Relaxed point defects in ZnSiN2 (Pna21)

Each is one defect in a periodic cell, named by the atoms that it adds and removes. Nearby atoms may have rearranged, and its site needn't be the most stable one. Unless it was free, the lattice is the bulk crystal's, which may come from another functional.

One N vacancy (N31Si16Zn16, charge +3), relaxed in r2SCAN+rVV10:
63
Lattice="-5.2243 -6.2409 5.0137 5.2243 -6.2409 5.0137 -5.2243 6.2409 5.0137" pbc="T T T"
Zn -0.633 -1.062 2.584
N -0.287 -3.739 4.242
N -2.903 0.619 4.252
N -3.169 -2.179 4.543
N -0.56 -0.941 4.537
Zn -4.821 -5.514 4.667
Zn 0.442 -5.454 5.01
Zn -2.169 -3.893 4.983
Zn 3.033 -3.899 4.974
Si -4.834 -2.35 4.99
Si 0.39 -2.349 5.011
Si -2.245 -0.779 5.032
Zn -4.79 0.777 5.018
Si -4.833 3.892 5.022
Zn -2.233 2.329 5.06
N -2.372 -6.873 6.737
N -4.906 -2.541 6.737
N 0.292 -2.486 6.741
N 2.9 -6.843 6.754
N -2.324 -0.63 6.759
N -4.909 3.713 6.75
N 0.549 -5.297 7.045
N 3.124 -4.063 7.019
N -2.027 -4.039 7.032
N -4.651 0.937 7.037
N -7.262 2.18 7.044
N -2.055 2.17 7.049
Zn -3.052 -8.61 7.543
Zn 2.156 -8.613 7.529
Zn -0.354 -7.047 7.539
Si 2.209 -5.47 7.548
Si -0.333 -3.871 7.529
Zn -3.039 -2.331 7.55
Zn -0.459 -0.785 7.49
Zn -5.642 -0.711 7.532
Si -2.988 0.772 7.529
Si -5.59 2.313 7.527
Si -2.576 -5.498 7.639
Si -5.875 -3.545 7.641
N -8.118 0.625 9.249
N -0.298 -9.983 9.251
N -2.892 -5.615 9.277
N -5.526 -3.728 9.267
N -0.286 -3.736 9.256
N -2.901 0.618 9.261
N -8.392 -2.175 9.549
N -3.172 -8.412 9.555
N -0.562 -7.197 9.555
N -3.168 -2.171 9.56
N -5.787 -0.951 9.553
N -0.559 -0.957 9.57
Zn -4.812 -5.476 10.008
Si -7.457 -0.782 10.004
Si -2.235 -0.77 10.029
Si -2.221 -7.056 10.054
Zn -2.153 -3.855 10.059
Si -4.822 -2.313 10.051
N -2.3 -6.859 11.774
N -4.934 -2.5 11.767
N -4.658 -5.292 12.053
Zn -3.128 -8.507 12.546
Si -2.975 -5.447 12.516
Si -5.618 -3.897 12.517

One N vacancy (N31Si16Zn16, charge -3), loosely relaxed in r2SCAN+rVV10:
63
Lattice="-5.2243 -6.2409 5.0137 5.2243 -6.2409 5.0137 -5.2243 6.2409 5.0137" pbc="T T T"
N -2.013 2.126 2.03
Zn -0.369 -0.544 2.488
N -2.9 0.58 4.246
N -0.283 -3.753 4.262
N -3.191 -2.191 4.526
N -0.597 -1.03 4.645
Zn -2.134 2.331 4.944
Zn 0.435 -5.475 5.034
Si -4.86 -2.37 5.019
Si -2.242 -0.815 5.037
Zn -4.779 0.763 5.023
Si -4.852 3.925 5.036
Zn -2.213 -3.918 5.054
Zn 3.091 -3.916 5.058
Si 0.394 -2.358 5.051
Zn -4.799 -5.358 5.205
N 2.841 -6.908 6.721
N -4.95 -2.552 6.73
N -2.439 -6.73 6.76
N 0.392 -2.503 6.788
N -2.356 -0.611 6.764
N -4.975 3.764 6.768
N -1.927 -4.004 7.048
N -2.095 2.185 7.017
N 0.581 -5.306 7.07
N -4.692 0.951 7.061
N -7.29 2.183 7.053
Si -5.267 -4.327 7.399
Zn 2.136 -8.582 7.513
Zn -3.086 -8.511 7.514
Zn -0.516 -6.989 7.516
Si 2.274 -5.482 7.515
Si -0.305 -3.886 7.548
Zn -3.09 -2.388 7.505
Zn -5.661 -0.856 7.52
Zn -0.432 -0.778 7.497
Si -3.017 0.791 7.522
Si -5.623 2.359 7.541
Si -3.13 -5.234 7.571
N -0.342 -9.921 9.17
N -5.515 -3.754 9.238
N -8.137 0.625 9.214
N -2.822 -5.591 9.314
N -0.247 -3.742 9.286
N -2.912 0.617 9.25
N -3.169 -8.403 9.55
N -3.199 -2.172 9.537
N -0.591 -0.978 9.504
N -0.551 -7.186 9.555
N -8.401 -2.155 9.587
N -5.816 -0.934 9.571
Zn -4.793 -5.503 9.893
Si -2.217 -7.011 10.039
Zn -2.164 -3.867 10.029
Si -4.879 -2.366 9.995
Si -2.24 -0.791 10.018
Si -7.5 -0.732 10.048
N -4.983 -2.478 11.738
N -2.322 -6.864 11.772
N -4.68 -5.283 12.017
Si -3.018 -5.461 12.517
Si -5.638 -3.891 12.491
Zn -2.924 -8.647 12.557

One N vacancy (N31Si16Zn16, charge -1), loosely relaxed in r2SCAN+rVV10:
63
Lattice="-5.2243 -6.2409 5.0137 5.2243 -6.2409 5.0137 -5.2243 6.2409 5.0137" pbc="T T T"
N -1.913 2.226 2.084
Zn -0.435 -0.806 2.529
N -0.301 -3.737 4.243
N -2.904 0.627 4.264
N -3.207 -2.15 4.553
N -0.585 -0.962 4.567
Zn 0.423 -5.49 4.964
Zn -4.786 -5.42 5.024
Zn -2.207 -3.875 5.005
Si 0.376 -2.344 5.023
Si -4.933 -2.123 5.022
Zn -4.806 0.796 5.003
Si -4.848 3.909 5.014
Zn 3.084 -3.876 5.065
Si -2.256 -0.782 5.053
Zn -2.204 2.342 5.068
N -2.313 -6.878 6.704
N -4.932 3.718 6.745
N 2.92 -6.836 6.776
N 0.303 -2.482 6.756
N -2.379 -0.676 6.795
N 0.637 -5.223 7.004
N -2.03 -4.098 7.024
N -7.279 2.177 7.043
N -4.652 -5.381 7.053
N -4.665 0.938 7.052
N -2.05 2.155 7.096
Zn -5.548 -0.999 7.227
Zn -0.405 -6.948 7.392
Zn -3.04 -8.588 7.514
Zn 2.168 -8.566 7.541
Si -2.979 -5.486 7.501
Si 2.303 -5.408 7.539
Si -0.369 -3.886 7.509
Zn -3.319 -2.49 7.535
Zn -0.479 -0.793 7.541
Si -5.608 2.324 7.523
Si -3.004 0.761 7.553
Si -5.408 -3.909 7.682
N -2.958 -5.598 9.243
N -0.301 -3.72 9.244
N -8.113 0.614 9.249
N -0.282 -9.901 9.312
N -0.643 -7.054 9.333
N -2.894 0.627 9.287
N -5.553 -3.819 9.427
N -3.185 -8.407 9.543
N -8.408 -2.179 9.537
N -5.779 -0.997 9.474
N -3.171 -2.17 9.609
N -0.561 -0.932 9.572
Si -2.255 -6.986 9.976
Zn -2.185 -3.894 10.014
Si -7.442 -0.796 9.987
Zn -4.801 -5.512 10.104
Si -4.847 -2.369 10.055
Si -2.231 -0.777 10.055
N -2.317 -6.846 11.719
N -4.934 -2.49 11.79
N -4.671 -5.295 12.124
Zn -3.006 -8.58 12.515
Si -2.98 -5.466 12.536
Si -5.602 -3.876 12.591

One N vacancy (N31Si16Zn16, charge -4, atomic moments summing to 0.6 μB), loosely relaxed in r2SCAN+rVV10:
63
Lattice="-5.2243 -6.2409 5.0137 5.2243 -6.2409 5.0137 -5.2243 6.2409 5.0137" pbc="T T T"
N -2.062 2.193 2.056
Zn -0.25 -0.467 2.457
N -0.286 -3.753 4.249
N -2.902 0.585 4.252
N -3.192 -2.19 4.532
N -0.603 -1.022 4.642
Zn 0.438 -5.468 5.039
Si -4.864 -2.362 5.025
Si 0.382 -2.356 5.036
Si -2.242 -0.814 5.041
Zn -4.787 0.765 5.021
Zn -2.174 2.348 4.979
Si -4.858 3.919 5.027
Zn -2.225 -3.938 5.062
Zn 3.1 -3.916 5.071
Zn -4.758 -5.399 5.315
N 2.85 -6.888 6.721
N -4.975 -2.5 6.735
N -4.959 3.71 6.739
N -2.28 -6.799 6.753
N 0.348 -2.508 6.771
N -2.366 -0.623 6.768
N -1.959 -4.049 7.041
N -7.285 2.178 7.033
N -2.084 2.178 7.039
N 0.597 -5.297 7.067
N -4.685 0.937 7.063
Zn 2.182 -8.576 7.52
Zn -3.093 -8.484 7.502
Zn -0.458 -6.991 7.523
Si 2.287 -5.461 7.519
Si -3.261 -5.339 7.482
Si -5.344 -4.202 7.476
Si -0.338 -3.903 7.533
Zn -3.099 -2.441 7.506
Zn -5.68 -0.83 7.523
Zn -0.442 -0.777 7.493
Si -3.011 0.785 7.528
Si -5.62 2.346 7.528
N -0.329 -9.93 9.194
N -8.079 0.609 9.191
N -2.847 -5.602 9.283
N -5.565 -3.709 9.295
N -0.25 -3.749 9.269
N -2.909 0.617 9.255
N -3.176 -8.413 9.547
N -3.195 -2.178 9.543
N -0.606 -0.998 9.489
N -0.554 -7.184 9.552
N -8.411 -2.142 9.573
N -5.782 -0.933 9.558
Zn -4.801 -5.487 9.863
Si -2.231 -7.008 10.014
Zn -2.173 -3.896 9.992
Si -4.866 -2.351 10.027
Si -2.238 -0.793 10.022
Si -7.463 -0.746 10.048
N -2.331 -6.861 11.748
N -4.936 -2.494 11.763
N -4.678 -5.289 12.024
Si -3.011 -5.463 12.511
Si -5.624 -3.896 12.512
Zn -2.986 -8.605 12.554

One Si vacancy (N32Si15Zn16, charge -4), relaxed in r2SCAN+rVV10:
63
Lattice="-5.2243 -6.2409 5.0137 5.2243 -6.2409 5.0137 -5.2243 6.2409 5.0137" pbc="T T T"
N -2.061 2.178 2.058
Zn -0.45 -0.771 2.52
N -0.245 -3.741 4.233
N -2.883 0.605 4.229
N -2.946 -2.204 4.49
N -0.493 -0.903 4.552
Zn 0.435 -5.474 5.004
Zn -4.783 -5.379 5.036
Zn -2.245 -3.87 5.023
Zn 3.173 -3.794 5.037
Si 0.387 -2.328 5.008
Si -2.209 -0.827 4.987
Zn -4.782 0.677 5.014
Zn -2.213 2.326 5.008
Si -4.851 3.903 5.012
N -2.364 -6.858 6.746
N 2.905 -6.848 6.735
N 0.279 -2.513 6.746
N -2.285 -0.59 6.741
N -4.942 3.74 6.747
N 0.575 -5.295 7.029
N -4.934 -2.483 6.968
N -4.656 0.96 7.047
N -7.261 2.154 7.028
N -2.089 2.181 7.001
N -4.681 -5.293 7.064
N -2.032 -4.102 7.06
Zn -3.099 -2.338 7.397
Zn -5.654 -0.805 7.402
Zn -3.035 -8.589 7.543
Si -3.017 -5.459 7.54
Si 2.236 -5.463 7.518
Si -0.374 -3.922 7.526
Zn -0.427 -0.759 7.532
Si -2.99 0.783 7.525
Si -5.604 2.336 7.525
Zn 2.1 -8.583 7.617
Zn -0.425 -7.097 7.613
Si -5.596 -3.852 7.558
N -0.384 -10.171 9.191
N -2.994 -5.577 9.264
N -5.571 -3.771 9.323
N -0.268 -3.732 9.25
N -8.112 0.608 9.25
N -2.928 0.598 9.251
N -0.659 -7.006 9.493
N -8.41 -2.161 9.545
N -3.18 -8.384 9.557
N -3.171 -2.184 9.569
N -0.569 -0.964 9.558
N -5.798 -0.945 9.574
Si -2.215 -6.968 10.003
Zn -4.808 -5.447 10.046
Zn -2.171 -3.9 10.009
Si -4.857 -2.355 10.017
Si -7.456 -0.775 10.037
Si -2.242 -0.784 10.021
N -2.359 -6.855 11.758
N -4.95 -2.532 11.751
N -4.644 -5.304 12.027
Zn -3.035 -8.581 12.513
Si -2.996 -5.458 12.532
Si -5.627 -3.934 12.574

One Si vacancy (N32Si15Zn16, charge -3, atomic moments summing to 0.7 μB), loosely relaxed in r2SCAN+rVV10:
63
Lattice="-5.2243 -6.2409 5.0137 5.2243 -6.2409 5.0137 -5.2243 6.2409 5.0137" pbc="T T T"
N -2.061 2.172 2.059
Zn -0.45 -0.767 2.51
N -0.268 -3.744 4.24
N -2.882 0.615 4.234
N -2.949 -2.182 4.468
N -0.488 -0.901 4.549
Zn 0.434 -5.471 5.008
Zn -4.791 -5.369 5.032
Zn -2.26 -3.864 5.02
Zn 3.173 -3.836 5.039
Si 0.376 -2.339 5.015
Si -2.202 -0.806 4.991
Zn -4.753 0.73 5.027
Zn -2.191 2.335 5.008
Si -4.851 3.905 5.019
N 2.901 -6.851 6.732
N -2.289 -0.59 6.737
N -2.349 -6.867 6.754
N 0.28 -2.514 6.751
N -4.945 3.738 6.753
N -4.966 -2.466 6.927
N 0.565 -5.303 7.042
N -4.662 0.957 7.049
N -7.267 2.152 7.029
N -2.085 2.18 7.002
N -4.671 -5.291 7.071
N -2.041 -4.093 7.059
Zn -3.125 -2.331 7.383
Zn -3.042 -8.599 7.537
Si -3.006 -5.463 7.527
Si 2.234 -5.466 7.519
Si -0.381 -3.919 7.526
Si -5.596 -3.848 7.546
Zn -5.651 -0.795 7.455
Zn -0.431 -0.763 7.534
Si -2.99 0.783 7.525
Si -5.612 2.336 7.53
Zn 2.108 -8.587 7.589
Zn -0.421 -7.099 7.553
N -0.372 -10.132 9.194
N -2.931 0.598 9.25
N -2.924 -5.611 9.262
N -5.546 -3.775 9.313
N -0.272 -3.74 9.257
N -8.116 0.609 9.257
N -0.666 -6.967 9.465
N -3.182 -8.413 9.564
N -8.409 -2.165 9.553
N -3.171 -2.186 9.556
N -0.567 -0.962 9.559
N -5.798 -0.946 9.583
Si -2.259 -7.017 10.046
Zn -4.786 -5.447 10.043
Zn -2.175 -3.886 10.015
Si -4.851 -2.354 10.016
Si -7.457 -0.778 10.038
Si -2.243 -0.786 10.017
N -4.947 -2.533 11.748
N -2.355 -6.866 11.774
N -4.645 -5.307 12.026
Zn -3.038 -8.596 12.531
Si -3 -5.459 12.541
Si -5.626 -3.935 12.574

One interstitial N atom (N33Si16Zn16, charge +1), loosely relaxed in r2SCAN+rVV10:
65
Lattice="-5.2243 -6.2409 5.0137 5.2243 -6.2409 5.0137 -5.2243 6.2409 5.0137" pbc="T T T"
N -2.09 2.129 2.009
Zn -0.462 -0.824 2.521
N -0.292 -3.734 4.245
N -2.917 0.597 4.241
N -3.192 -2.188 4.538
N -0.57 -0.964 4.539
Si -4.869 -2.352 4.855
Zn -4.796 -5.474 4.982
Zn 0.452 -5.443 5.032
Zn -2.178 -3.904 4.999
Zn 3.036 -3.911 4.977
Si 0.379 -2.347 5.024
Si -2.236 -0.792 5.007
Zn -4.79 0.774 5.006
Zn -2.197 2.332 5.008
Si -4.846 3.903 5.006
N -5.04 -2.743 6.62
N -2.29 -0.601 6.734
N -4.94 3.772 6.738
N -2.332 -6.87 6.756
N 2.892 -6.869 6.76
N 0.289 -2.519 6.756
N -4.659 -5.39 7.028
N 0.541 -5.324 7.049
N -2.055 -4.076 7.042
N -4.632 1.056 7.011
N -2.058 2.17 7.023
N -7.27 2.169 7.061
Zn 2.138 -8.604 7.449
Zn -3.051 -8.594 7.515
Zn -0.446 -7.058 7.451
Si -2.991 -5.482 7.532
Si 2.195 -5.495 7.529
Si -5.682 -4.126 7.546
Si -0.372 -3.926 7.526
N -4.669 -1.913 7.526
Zn -0.397 -0.764 7.511
Si -2.99 0.788 7.516
Si -5.6 2.398 7.522
Zn -5.787 -0.377 7.639
Zn -2.71 -2.302 7.651
N -0.307 -10.002 9.188
N -5.538 -3.81 9.228
N -2.912 0.592 9.247
N -2.9 -5.635 9.26
N -0.287 -3.742 9.252
N -8.14 0.614 9.256
N -0.568 -7.188 9.547
N -8.4 -2.182 9.545
N -0.562 -0.946 9.535
N -3.177 -8.425 9.556
N -3.107 -2.212 9.614
N -5.814 -0.909 9.585
Si -4.841 -2.349 9.875
Si -2.238 -7.035 10.028
Zn -4.782 -5.497 10.027
Si -7.484 -0.786 10.044
Si -2.218 -0.782 10.049
Zn -2.151 -3.941 10.057
N -4.947 -2.522 11.67
N -2.325 -6.857 11.766
N -4.66 -5.302 12.034
Zn -3.041 -8.594 12.535
Si -3.013 -5.451 12.538
Si -5.612 -3.904 12.463

One interstitial N atom (N33Si16Zn16, charge +3), loosely relaxed in r2SCAN+rVV10:
65
Lattice="-5.2243 -6.2409 5.0137 5.2243 -6.2409 5.0137 -5.2243 6.2409 5.0137" pbc="T T T"
N -2.019 2.187 2.025
Zn -0.407 -0.777 2.51
N -0.312 -3.764 4.201
N -2.876 0.672 4.241
N -3.229 -2.073 4.474
N -0.58 -0.931 4.537
Zn -2.272 -3.785 4.6
Si 0.297 -2.345 4.933
Zn -4.796 -5.458 5.005
Zn 0.455 -5.461 4.99
Zn 3.062 -3.904 5.015
Si -4.868 -2.321 5.001
Si -2.245 -0.725 5.001
Zn -4.74 0.69 5.08
Zn -2.148 2.361 5.054
Si -4.795 3.929 5.057
N -1.693 -3.132 6.569
N 2.99 -6.861 6.737
N -0.32 -2.696 6.687
N -4.938 -2.476 6.742
N -2.306 -0.512 6.728
N -2.306 -6.851 6.778
N -4.902 3.758 6.776
N 0.684 -5.388 7.037
N -4.645 -5.267 7.029
N -7.281 2.176 7.047
N -4.653 0.953 7.054
N -2.047 2.234 7.071
N -1.818 -4.272 7.244
Zn 2.169 -8.532 7.454
Zn -0.428 -7.079 7.546
Si 2.343 -5.487 7.527
Si -5.569 -3.883 7.531
Zn -5.67 -0.72 7.542
Si -2.982 0.853 7.536
Si -5.594 2.341 7.479
Zn -3.043 -8.587 7.574
Si -3.069 -5.564 7.585
Zn -3.242 -2.001 7.574
Zn -0.474 -0.69 7.556
Zn -7.959 -2.326 7.654
Si -0.128 -4.134 7.757
N -0.284 -9.972 9.264
N -2.928 -5.631 9.29
N -5.502 -3.719 9.254
N -8.133 0.636 9.268
N -2.884 0.626 9.26
N -0.204 -3.776 9.381
N -3.154 -2.165 9.542
N -0.533 -0.967 9.532
N -0.609 -7.184 9.563
N -8.367 -2.147 9.572
N -5.775 -0.927 9.566
N -3.236 -8.434 9.674
Zn -4.82 -5.44 10.047
Zn -2.194 -3.887 10.029
Si -4.838 -2.33 10.036
Si -2.195 -0.77 10.024
Si -2.263 -7.032 10.072
Si -7.434 -0.744 10.052
N -2.346 -6.868 11.799
N -4.916 -2.502 11.758
N -4.674 -5.289 12.06
Si -3.016 -5.459 12.541
Si -5.598 -3.88 12.548

One interstitial N atom (N33Si16Zn16, charge -3), loosely relaxed in r2SCAN+rVV10:
65
Lattice="-5.2243 -6.2409 5.0137 5.2243 -6.2409 5.0137 -5.2243 6.2409 5.0137" pbc="T T T"
N -2.024 2.174 2.056
Zn -0.333 -0.768 2.486
N -0.264 -3.73 4.111
N -2.823 0.63 4.277
N -3.192 -2.14 4.492
N -0.553 -0.982 4.522
Zn -2.243 -3.85 4.781
Zn -4.796 -5.495 4.997
Si 0.366 -2.399 4.984
Si -4.854 -2.347 4.997
Si -2.206 -0.783 5.013
Zn -4.762 0.746 4.975
Zn -2.198 2.443 4.996
Si -4.789 3.881 4.967
Zn 0.374 -5.44 5.076
Zn 3.058 -3.927 5.05
N -1.623 -5.048 6.108
N 0.213 -2.602 6.693
N -4.97 -2.483 6.722
N -2.328 -0.608 6.739
N -4.97 3.714 6.696
N 2.99 -6.838 6.783
N -2.432 -7.07 6.894
N -4.618 -5.273 7.008
N -4.673 0.903 7.016
N -2.069 2.142 7.032
N 0.646 -5.367 7.109
Zn 2.179 -8.583 7.419
Si -0.574 -4.036 7.417
Si -5.625 2.312 7.435
Zn -0.484 -7.033 7.516
Si -2.85 -5.374 7.451
Si -5.566 -3.902 7.515
Zn -0.447 -0.862 7.495
Zn -5.736 -0.785 7.541
Si -3.008 0.774 7.522
Zn -3.128 -8.696 7.557
Si 2.281 -5.465 7.568
Zn -3.168 -2.179 7.605
N -2.246 -3.766 7.909
N -8.251 0.595 9.116
N -0.293 -9.991 9.238
N -0.083 -3.792 9.227
N -5.494 -3.718 9.247
N -2.956 -5.767 9.25
N -2.891 0.643 9.253
N -0.584 -0.978 9.522
N -5.797 -0.932 9.543
N -3.175 -8.515 9.585
N -0.574 -7.217 9.551
N -8.352 -2.059 9.576
N -3.256 -2.035 9.678
Zn -2.133 -3.91 9.881
Si -2.262 -7.09 10.006
Zn -4.769 -5.466 9.96
Si -4.882 -2.299 10.05
Si -2.233 -0.746 10.058
Si -7.381 -0.508 10.192
N -2.361 -6.918 11.734
N -4.968 -2.528 11.776
N -4.723 -5.321 11.99
N -2.079 -4.108 11.965
Si -3.05 -5.505 12.449
Si -5.633 -3.93 12.52
Zn -3.13 -8.608 12.588

One interstitial N atom (N33Si16Zn16, charge +2, atomic moments summing to 0.7 μB), loosely relaxed in r2SCAN+rVV10:
65
Lattice="-5.2243 -6.2409 5.0137 5.2243 -6.2409 5.0137 -5.2243 6.2409 5.0137" pbc="T T T"
N -2.086 2.143 2.017
Zn -0.456 -0.823 2.512
N -0.294 -3.738 4.243
N -2.911 0.599 4.244
N -3.182 -2.193 4.521
N -0.567 -0.956 4.534
Si -4.858 -2.361 4.752
Zn -4.796 -5.488 4.987
Zn 0.456 -5.436 5.039
Zn -2.171 -3.917 5
Zn 3.025 -3.91 4.984
Si 0.378 -2.348 5.02
Si -2.231 -0.793 4.999
Zn -4.793 0.768 5.01
Zn -2.207 2.338 5.003
Si -4.851 3.893 5.006
N -5.03 -2.708 6.562
N -2.301 -0.615 6.735
N -4.943 3.757 6.738
N -2.347 -6.868 6.762
N 2.897 -6.866 6.758
N 0.287 -2.521 6.753
N -4.659 -5.335 7.032
N 0.549 -5.324 7.049
N -2.046 -4.079 7.039
N -4.654 1.007 7.027
N -2.067 2.161 7.014
N -7.274 2.163 7.056
N -4.571 -1.827 7.281
Zn -3.059 -8.599 7.519
Zn 2.181 -8.605 7.456
Zn -0.463 -7.029 7.465
Si -2.988 -5.473 7.539
Si 2.199 -5.494 7.533
Si -0.362 -3.929 7.526
Zn -0.382 -0.773 7.508
Si -2.997 0.785 7.52
Si -5.606 2.384 7.523
Si -5.701 -4.111 7.578
Zn -2.638 -2.319 7.687
Zn -5.84 -0.391 7.717
N -0.319 -10.031 9.189
N -5.516 -3.738 9.226
N -2.914 0.596 9.247
N -2.903 -5.637 9.263
N -0.294 -3.751 9.254
N -8.136 0.604 9.252
N -0.571 -7.2 9.539
N -8.406 -2.187 9.546
N -0.571 -0.956 9.534
N -3.176 -8.429 9.556
N -3.15 -2.197 9.611
N -5.805 -0.936 9.612
Si -2.243 -7.04 10.028
Zn -4.782 -5.487 10.015
Si -4.845 -2.345 10.017
Si -2.224 -0.773 10.049
Zn -2.155 -3.944 10.056
Si -7.494 -0.796 10.054
N -4.947 -2.522 11.742
N -2.325 -6.862 11.768
N -4.669 -5.307 12.023
Zn -3.054 -8.589 12.537
Si -3.022 -5.453 12.534
Si -5.629 -3.932 12.476

One interstitial N atom (N33Si16Zn16, charge -2, atomic moments summing to 0.8 μB), loosely relaxed in r2SCAN+rVV10:
65
Lattice="-5.2243 -6.2409 5.0137 5.2243 -6.2409 5.0137 -5.2243 6.2409 5.0137" pbc="T T T"
N -2.014 2.16 2.043
Zn -0.34 -0.764 2.49
N -0.256 -3.734 4.134
N -2.834 0.613 4.27
N -3.183 -2.157 4.507
N -0.543 -0.977 4.527
Zn -2.231 -3.88 4.761
Zn -4.79 -5.497 5.003
Zn 3.056 -3.931 5.036
Si 0.374 -2.391 4.997
Si -4.852 -2.35 4.993
Si -2.202 -0.791 5.015
Zn -4.759 0.732 4.974
Zn -2.172 2.362 5.006
Si -4.838 3.856 4.979
Zn 0.337 -5.443 5.103
N -1.585 -4.813 6.273
N 0.242 -2.563 6.721
N -4.991 -2.475 6.718
N -2.318 -0.583 6.736
N -4.962 3.717 6.705
N -2.425 -7.018 6.784
N 2.988 -6.852 6.78
N -4.611 -5.268 7.006
N -4.671 0.911 7.016
N -2.064 2.16 7.041
N 0.656 -5.339 7.121
Zn 2.178 -8.581 7.443
Si -2.862 -5.369 7.441
Zn -3.104 -8.652 7.542
Zn -0.481 -7.005 7.485
Si -0.537 -3.973 7.47
Si -5.565 -3.901 7.511
Zn -5.724 -0.769 7.53
Zn -0.446 -0.835 7.498
Si -3.008 0.788 7.528
Si -5.616 2.316 7.454
Si 2.288 -5.474 7.559
Zn -3.218 -2.105 7.591
N -2.294 -3.693 7.855
N -0.282 -10.003 9.243
N -2.913 -5.739 9.224
N -5.489 -3.729 9.248
N -8.208 0.54 9.159
N -0.179 -3.81 9.26
N -2.912 0.631 9.26
N -0.567 -7.22 9.526
N -8.397 -2.185 9.524
N -5.828 -0.953 9.55
N -0.581 -0.983 9.525
N -3.169 -8.496 9.569
N -3.242 -2.068 9.668
Zn -2.17 -3.914 9.909
Si -2.242 -7.082 9.998
Zn -4.749 -5.476 9.965
Si -4.877 -2.319 10.056
Si -7.489 -0.772 10.059
Si -2.233 -0.752 10.058
N -2.35 -6.909 11.727
N -4.964 -2.52 11.78
N -4.701 -5.314 12.007
N -2.076 -4.107 12.005
Zn -3.101 -8.633 12.522
Si -3.034 -5.511 12.471
Si -5.623 -3.924 12.526

One interstitial Si atom (N32Si17Zn16, charge +4), loosely relaxed in r2SCAN+rVV10:
65
Lattice="-5.2243 -6.2409 5.0137 5.2243 -6.2409 5.0137 -5.2243 6.2409 5.0137" pbc="T T T"
N -2.027 2.168 2.046
Zn -0.496 -0.922 2.639
N -0.277 -3.778 4.292
N -2.89 0.622 4.274
N -3.163 -2.186 4.557
N -0.543 -0.955 4.621
Zn 0.511 -5.444 5.046
Si 0.413 -2.379 5.024
Si -4.824 -2.321 5.038
Si -2.25 -0.787 5.022
Zn -2.088 2.291 5.003
Zn -2.156 -3.874 5.052
Zn 3.02 -3.782 5.09
Zn -4.758 0.783 5.066
Si -4.716 3.766 5.088
Si -4.166 -6.119 5.636
N -2.7 -6.808 6.591
N 2.917 -6.869 6.848
N -4.904 -2.488 6.759
N 0.354 -2.54 6.759
N -2.316 -0.619 6.759
N -4.917 3.666 6.809
N -4.627 -5.259 7.043
N -2.05 2.202 7.024
N 0.592 -5.289 7.057
N -2.007 -4.056 7.078
Zn -0.386 -0.802 7.069
N -4.642 0.919 7.097
N -7.28 2.148 7.132
Si -5.606 -3.849 7.516
Zn -3.016 -2.325 7.542
Zn -5.648 -0.773 7.484
Si -2.975 0.786 7.515
Zn -3.054 -8.608 7.567
Zn 2.197 -8.615 7.572
Zn -0.224 -6.984 7.638
Si -2.931 -5.375 7.641
Si 2.257 -5.444 7.57
Si -0.343 -3.899 7.553
Si -5.597 2.283 7.582
N -0.339 -9.848 9.182
N -5.433 -3.713 9.24
N -2.874 -5.6 9.319
N -0.27 -3.732 9.282
N -8.236 0.548 9.342
N -2.692 0.603 9.266
N -5.687 -0.906 9.532
N -3.166 -8.378 9.554
N -0.55 -7.154 9.588
N -8.307 -2.244 9.553
N -3.05 -2.168 9.581
N -0.29 -0.86 9.927
Zn -4.774 -5.439 9.994
Si -4.745 -2.309 9.988
Si -7.321 -0.881 9.963
Si -2.218 -7.009 10.078
Zn -2.116 -3.902 10.112
Si -2.184 -0.809 10.176
N -4.904 -2.386 11.713
N -2.35 -6.852 11.815
N -4.707 -5.221 12.101
Si -5.627 -3.714 12.447
Zn -3.021 -8.601 12.546
Si -3.028 -5.456 12.567
Zn -5.81 -5.483 13.964

One interstitial Si atom (N32Si17Zn16, charge +3, atomic moments summing to 0.7 μB), loosely relaxed in r2SCAN+rVV10:
65
Lattice="-5.2243 -6.2409 5.0137 5.2243 -6.2409 5.0137 -5.2243 6.2409 5.0137" pbc="T T T"
N -1.996 2.139 2.061
Zn -0.432 -0.892 2.607
N -0.263 -3.762 4.304
N -2.869 0.602 4.266
N -3.151 -2.182 4.554
N -0.533 -0.948 4.596
Si -4.825 -2.257 5.019
Si -2.213 -0.792 5.029
Zn -2.086 2.287 4.976
Zn 0.476 -5.464 5.057
Zn -2.138 -3.866 5.071
Si 0.402 -2.347 5.052
Zn -4.737 0.797 5.053
Si -4.724 3.776 5.096
Zn 2.95 -3.704 5.173
Si -4.508 -5.79 5.31
N -4.893 -2.531 6.733
N -2.26 -6.9 6.802
N 2.96 -6.884 6.803
N 0.355 -2.533 6.786
N -2.293 -0.642 6.767
N -4.888 3.68 6.814
N -4.553 -5.375 7.004
N -2.036 2.16 7.007
N 0.62 -5.3 7.06
N -1.992 -4.092 7.079
N -4.656 0.918 7.087
N -7.267 2.145 7.149
Zn -0.384 -0.839 7.362
Si -5.554 -3.911 7.502
Zn -3.001 -2.375 7.509
Zn -5.653 -0.796 7.494
Si -3.001 0.76 7.482
Zn -3.009 -8.615 7.584
Zn 2.205 -8.602 7.561
Zn -0.363 -6.993 7.585
Si -2.864 -5.489 7.604
Si 2.27 -5.485 7.558
Si -0.326 -3.923 7.56
Si -5.584 2.3 7.59
Zn -0.9 0.987 8.98
N -0.439 -9.642 9.085
N -5.418 -3.752 9.222
N -2.885 -5.596 9.318
N -0.252 -3.75 9.29
N -2.795 0.575 9.257
N -8.218 0.53 9.41
N -3.066 -2.201 9.533
N -5.716 -0.928 9.513
N -3.179 -8.347 9.576
N -0.538 -7.088 9.626
N -8.305 -2.231 9.61
N -0.381 -0.962 9.733
Zn -4.764 -5.466 10.049
Si -4.752 -2.32 9.951
Si -2.212 -6.979 10.095
Zn -2.117 -3.918 10.103
Si -7.334 -0.874 10.1
Si -2.197 -0.858 10.123
N -4.848 -2.395 11.667
N -2.35 -6.856 11.839
N -4.694 -5.23 12.14
Si -5.596 -3.702 12.39
Zn -3.004 -8.601 12.601
Si -3.017 -5.461 12.601
